Relaxed point defects in Cu4Pt3GeBe16 (R3m)

Each is one defect in a periodic cell, named by the atoms that it adds and removes. Nearby atoms may have rearranged, and its site needn't be the most stable one. Unless it was free, the lattice is the bulk crystal's, which may come from another functional.

One interstitial H atom (Be32Cu8Ge2HPt6), relaxed in r2SCAN with the lattice free:
49
Lattice="4.3137 7.4716 0 4.3137 -7.4716 0 0 24.9053 -7.075" pbc="T T T"
Cu 4.324 17.435 -7.034
Be 4.324 13.724 -5.877
Be 1.109 19.291 -5.877
Be 7.538 19.291 -5.877
Be 3.217 15.514 -5.764
Be 5.43 15.514 -5.764
Be 2.107 17.438 -5.764
Be 6.541 17.438 -5.764
Be 3.213 19.354 -5.764
Be 5.434 19.354 -5.764
Be 4.324 21.161 -5.694
Be 3.237 23.044 -5.694
Be 5.411 23.044 -5.694
H 4.324 12.454 -5.009
Ge 4.324 17.435 -4.498
Cu 4.324 10.021 -4.388
Cu 2.216 13.671 -4.388
Cu 6.431 13.671 -4.388
Be 4.324 7.473 -3.965
Be 2.212 11.235 -3.987
Be 6.436 11.235 -3.987
Be 4.324 14.893 -3.987
Pt 2.203 16.211 -3.56
Pt 6.445 16.211 -3.56
Pt 4.324 19.884 -3.56
Cu 4.324 12.454 -3.32
Be 4.324 1.241 -2.191
Be 3.24 3.118 -2.191
Be 5.408 3.118 -2.191
Be 2.228 4.99 -2.231
Be 6.419 4.99 -2.231
Be 1.126 6.9 -2.231
Be 3.252 6.854 -2.234
Be 5.396 6.854 -2.234
Be 7.522 6.9 -2.231
Be 4.324 8.711 -2.234
Be 3.221 10.529 -2.231
Be 5.426 10.529 -2.231
Ge 4.324 -2.489 -0.853
Cu 2.077 1.195 -0.877
Cu 6.571 1.195 -0.877
Cu 4.324 5.086 -0.877
Be 4.324 2.492 -0.509
Be 4.324 -5.043 -0.445
Be 2.112 -1.212 -0.445
Be 6.536 -1.212 -0.445
Pt 4.324 -0.008 -0.019
Pt 2.158 3.742 -0.019
Pt 6.489 3.742 -0.019
